Relaxed structures: P2/c GdTaO4(001) on P-43m Cu3NbSe4(110)

3 cells of GdTaO4(001) on 2 of Cu3NbSe4(110), with [010] along [001]; the film is strained by +3.1% and +2.9% in the plane and −1.8% along its normal. The learned potential PET-MAD placed the film on the substrate, for up to three pairs of terminations. DFT then relaxed up to 6 Å on each side of the interface, with the rest of the substrate held and the rest of the film rigid, and the same atoms of each slab alone.

The interface (36 Cu, 21 Gd, 12 Nb, 84 O, 48 Se and 21 Ta atoms), relaxed in r2SCAN+rVV10:
222
Lattice="5.6223 0 0 0 15.9021 0 0 0 56" pbc="T T F"
Se 4.296 0.237 6.508
Se 4.296 8.188 6.508
Cu 3.053 2.118 7.001
Cu 3.053 10.069 7.001
Cu 0.006 0.035 8.525
Se 1.396 5.998 8.479
Nb 2.812 7.944 8.477
Cu 0.006 7.986 8.525
Se 1.396 13.949 8.479
Nb 2.812 15.895 8.477
Se 1.383 2.058 8.617
Se 1.383 10.009 8.617
Cu 2.852 1.959 10.537
Se 4.225 3.978 10.493
Cu 2.759 5.951 10.474
Se 4.208 7.911 10.491
Cu 2.852 9.911 10.537
Se 4.225 11.929 10.493
Cu 2.759 13.902 10.474
Se 4.208 15.862 10.491
Se 1.397 1.975 12.489
Cu 0 3.976 12.489
Nb 2.811 3.976 12.489
Se 1.397 5.976 12.489
Se 1.397 9.926 12.489
Cu 0 11.927 12.489
Nb 2.811 11.927 12.489
Se 1.397 13.927 12.489
Se 4.226 0 14.464
Cu 2.811 1.988 14.477
Se 4.226 3.976 14.489
Cu 2.811 5.963 14.477
Se 4.226 7.951 14.464
Cu 2.811 9.939 14.477
Se 4.226 11.927 14.489
Cu 2.811 13.914 14.477
Cu 0 0 16.465
Nb 2.811 0 16.465
Se 1.397 2 16.465
Se 1.397 5.951 16.465
Cu 0 7.951 16.465
Nb 2.811 7.951 16.465
Se 1.397 9.951 16.465
Se 1.397 13.902 16.465
Se 4.226 3.976 18.44
Se 4.226 11.927 18.44
Se 4.226 0 18.465
Cu 2.811 1.988 18.452
Cu 2.811 5.963 18.452
Se 4.226 7.951 18.465
Cu 2.811 9.939 18.452
Cu 2.811 13.914 18.452
Se 1.397 1.975 20.44
Cu 0 3.976 20.44
Nb 2.811 3.976 20.44
Se 1.397 5.976 20.44
Se 1.397 9.926 20.44
Cu 0 11.927 20.44
Nb 2.811 11.927 20.44
Se 1.397 13.927 20.44
Se 4.226 0 22.415
Cu 2.811 1.988 22.428
Se 4.226 3.976 22.44
Cu 2.811 5.963 22.428
Se 4.226 7.951 22.415
Cu 2.811 9.939 22.428
Se 4.226 11.927 22.44
Cu 2.811 13.914 22.428
Cu 0 0 24.416
Nb 2.811 0 24.416
Se 1.397 2 24.416
Se 1.397 5.951 24.416
Cu 0 7.951 24.416
Nb 2.811 7.951 24.416
Se 1.397 9.951 24.416
Se 1.397 13.902 24.416
Cu 2.842 1.973 26.34
Se 4.267 3.952 26.331
Cu 2.849 5.931 26.412
Se 4.211 7.964 26.423
Se 4.175 11.937 26.39
Cu 2.815 13.928 26.39
Se 4.247 15.895 26.401
Cu 2.748 9.95 26.451
Se 1.456 1.904 28.302
Cu 0.098 3.885 28.263
Cu 0.006 12.037 28.305
Nb 2.884 3.83 28.356
Se 1.506 5.89 28.447
Se 1.379 10.05 28.443
Nb 2.782 12.013 28.421
Se 1.395 14.059 28.355
Cu 2.919 14.16 30.143
Se 4.377 3.751 30.297
Cu 2.949 5.648 30.265
Se 4.284 12.225 30.324
O 3.313 15.366 31.575
O 3.179 9.704 31.777
O 3.138 6.455 31.942
O 0.465 6.873 31.941
O 1.063 1.374 32.099
O 1.122 12.016 32.115
Gd 4.472 8.134 32.812
Ta 2.268 0.236 32.869
Ta 2.19 10.744 32.908
Gd 5.053 13.414 32.889
Gd 5.123 2.834 32.959
Ta 1.656 6.092 33.063
O 1.185 4.271 33.406
O 1.125 14.77 33.538
O 0.939 9.503 33.601
O 3.27 1.581 33.965
O 3.24 12.157 33.994
O 3.878 4.368 34.273
O 3.786 15.012 34.26
O 2.922 6.937 34.373
O 3.628 9.719 34.359
O 0.184 6.831 34.519
O 0.26 1.657 34.721
O 0.198 12.291 34.702
Ta 4.573 0.462 35.445
Gd 2.08 3.161 35.404
Ta 4.516 11.116 35.433
Gd 2.036 13.733 35.424
Ta 4.525 5.715 35.464
Gd 1.895 8.587 35.518
O 0.204 4.585 36.206
O 0.116 9.932 36.242
O 0.182 15.18 36.207
O 3.87 1.837 36.699
O 3.856 12.456 36.711
O 3.11 4.728 36.78
O 3.969 7.059 36.835
O 3.112 10.077 36.813
O 3.126 15.367 36.773
O 1.256 2.075 37.311
O 1.256 7.376 37.311
O 1.256 12.676 37.311
Ta 2.414 0.788 38.064
Gd 5.001 3.499 38.065
Ta 2.414 6.089 38.064
Gd 5.001 8.8 38.065
Ta 2.414 11.39 38.064
Gd 5.001 14.101 38.065
O 1.171 4.907 38.823
O 1.171 10.207 38.823
O 1.171 15.508 38.823
O 3.842 5.1 39.338
O 3.842 10.4 39.338
O 3.842 15.701 39.338
O 3.142 2.173 39.37
O 3.142 7.474 39.37
O 3.142 12.775 39.37
O 0.19 2.363 39.889
O 0.19 7.664 39.889
O 0.19 12.965 39.889
Ta 4.565 1.182 40.645
Gd 1.985 3.769 40.648
Ta 4.565 6.483 40.645
Gd 1.985 9.07 40.648
Ta 4.565 11.784 40.645
Gd 1.985 14.371 40.648
O 0.102 5.199 41.402
O 0.102 10.5 41.402
O 0.102 15.8 41.402
O 3.055 0.125 41.924
O 3.055 5.426 41.924
O 3.055 10.727 41.924
O 3.921 2.485 41.975
O 3.921 7.786 41.975
O 3.921 13.087 41.975
O 1.256 2.713 42.503
O 1.256 8.014 42.503
O 1.256 13.315 42.503
Ta 2.414 1.427 43.257
Gd 5.001 4.137 43.257
Ta 2.414 6.727 43.257
Gd 5.001 9.438 43.257
Ta 2.414 12.028 43.257
Gd 5.001 14.739 43.257
O 1.171 0.244 44.015
O 1.171 5.545 44.015
O 1.171 10.845 44.015
O 3.136 2.805 44.511
O 3.136 8.106 44.511
O 3.136 13.406 44.511
O 3.83 0.426 44.559
O 3.83 5.726 44.559
O 3.83 11.027 44.559
O 0.187 2.994 45.054
O 0.187 8.295 45.054
O 0.187 13.595 45.054
Ta 4.56 1.83 45.821
Gd 2.014 4.411 45.848
Ta 4.56 7.131 45.821
Gd 2.014 9.712 45.848
Ta 4.56 12.432 45.821
Gd 2.014 15.012 45.848
O 0.169 0.572 46.576
O 0.169 5.873 46.576
O 0.169 11.174 46.576
O 3.787 3.187 46.957
O 3.787 8.487 46.957
O 3.787 13.788 46.957
O 3.184 0.66 47.282
O 3.184 5.96 47.282
O 3.184 11.261 47.282
O 1.089 3.404 47.701
O 1.089 8.705 47.701
O 1.089 14.006 47.701
Gd 5.012 4.687 48.29
Gd 5.012 9.988 48.29
Gd 5.012 15.288 48.29
Ta 2.178 1.967 48.403
Ta 2.178 7.268 48.403
Ta 2.178 12.568 48.403
O 0.947 0.834 49.202
O 0.947 6.134 49.202
O 0.947 11.435 49.202
O 3.345 2.711 49.549
O 3.345 8.012 49.549
O 3.345 13.313 49.549

The strained slab of P2/c GdTaO4(001) alone (21 Gd, 84 O and 21 Ta atoms), relaxed in r2SCAN+rVV10:
126
Lattice="5.6223 0 0 0 15.9021 0 0 0 32" pbc="T T F"
O 3.456 4.729 7.09
O 3.456 10.03 7.09
O 3.456 15.33 7.09
O 1.089 1.375 7.421
O 1.089 6.676 7.421
O 1.089 11.976 7.421
Ta 2.291 0.218 8.222
Ta 2.291 5.519 8.222
Ta 2.291 10.819 8.222
Gd 5.055 2.872 8.261
Gd 5.055 8.172 8.261
Gd 5.055 13.473 8.261
O 1.133 4.139 8.903
O 1.133 9.44 8.903
O 1.133 14.74 8.903
O 3.263 1.565 9.335
O 3.263 6.865 9.335
O 3.263 12.166 9.335
O 3.808 4.368 9.678
O 3.808 9.669 9.678
O 3.808 14.969 9.678
O 0.217 1.674 10.033
O 0.217 6.975 10.033
O 0.217 12.276 10.032
Ta 4.597 0.451 10.802
Gd 2.06 3.109 10.786
Ta 4.597 5.752 10.802
Gd 2.06 8.41 10.786
Ta 4.597 11.053 10.802
Gd 2.06 13.71 10.786
O 0.22 4.585 11.571
O 0.22 9.886 11.571
O 0.22 15.186 11.571
O 3.886 1.804 12.068
O 3.148 4.727 12.139
O 3.886 7.104 12.068
O 3.148 10.028 12.139
O 3.886 12.405 12.068
O 3.148 15.328 12.139
O 1.271 2.033 12.65
O 1.271 7.334 12.65
O 1.271 12.634 12.65
Ta 2.429 0.747 13.404
Gd 5.015 3.457 13.404
Ta 2.429 6.047 13.404
Gd 5.015 8.758 13.404
Ta 2.429 11.348 13.404
Gd 5.015 14.059 13.404
O 1.186 4.865 14.163
O 1.186 10.165 14.163
O 1.186 15.466 14.163
O 3.157 2.131 14.709
O 3.856 5.058 14.677
O 3.157 7.432 14.709
O 3.856 10.358 14.677
O 3.157 12.733 14.709
O 3.856 15.659 14.677
O 0.204 2.321 15.229
O 0.204 7.622 15.229
O 0.204 12.923 15.229
Ta 4.58 1.14 15.985
Gd 2 3.727 15.988
Ta 4.58 6.441 15.985
Gd 2 9.028 15.988
Ta 4.58 11.742 15.985
Gd 2 14.329 15.988
O 0.117 5.157 16.742
O 0.117 10.458 16.742
O 0.117 15.758 16.742
O 3.07 0.083 17.264
O 3.936 2.443 17.315
O 3.07 5.384 17.264
O 3.936 7.744 17.315
O 3.07 10.685 17.264
O 3.936 13.045 17.315
O 1.271 2.671 17.843
O 1.271 7.972 17.843
O 1.271 13.273 17.843
Ta 2.429 1.385 18.596
Gd 5.015 4.096 18.597
Ta 2.429 6.685 18.596
Gd 5.015 9.396 18.597
Ta 2.429 11.986 18.596
Gd 5.015 14.697 18.597
O 1.186 0.202 19.355
O 1.186 5.503 19.355
O 1.186 10.803 19.355
O 3.845 0.384 19.899
O 3.151 2.763 19.85
O 3.845 5.684 19.899
O 3.151 8.064 19.85
O 3.845 10.985 19.899
O 3.151 13.364 19.85
O 0.202 2.952 20.394
O 0.202 8.253 20.394
O 0.202 13.553 20.394
Ta 4.575 1.788 21.16
Gd 2.029 4.369 21.187
Ta 4.575 7.089 21.16
Gd 2.029 9.67 21.187
Ta 4.575 12.39 21.16
Gd 2.029 14.97 21.187
O 0.184 0.53 21.916
O 0.184 5.831 21.916
O 0.184 11.131 21.916
O 3.802 3.145 22.297
O 3.802 8.445 22.297
O 3.802 13.746 22.297
O 3.199 0.618 22.622
O 3.199 5.918 22.622
O 3.199 11.219 22.622
O 1.104 3.362 23.041
O 1.104 8.663 23.041
O 1.104 13.964 23.041
Gd 5.027 4.645 23.63
Gd 5.027 9.946 23.63
Gd 5.027 15.246 23.63
Ta 2.192 1.925 23.743
Ta 2.192 7.226 23.743
Ta 2.192 12.526 23.743
O 0.962 0.792 24.541
O 0.962 6.092 24.541
O 0.962 11.393 24.541
O 3.36 2.669 24.888
O 3.36 7.97 24.888
O 3.36 13.271 24.888
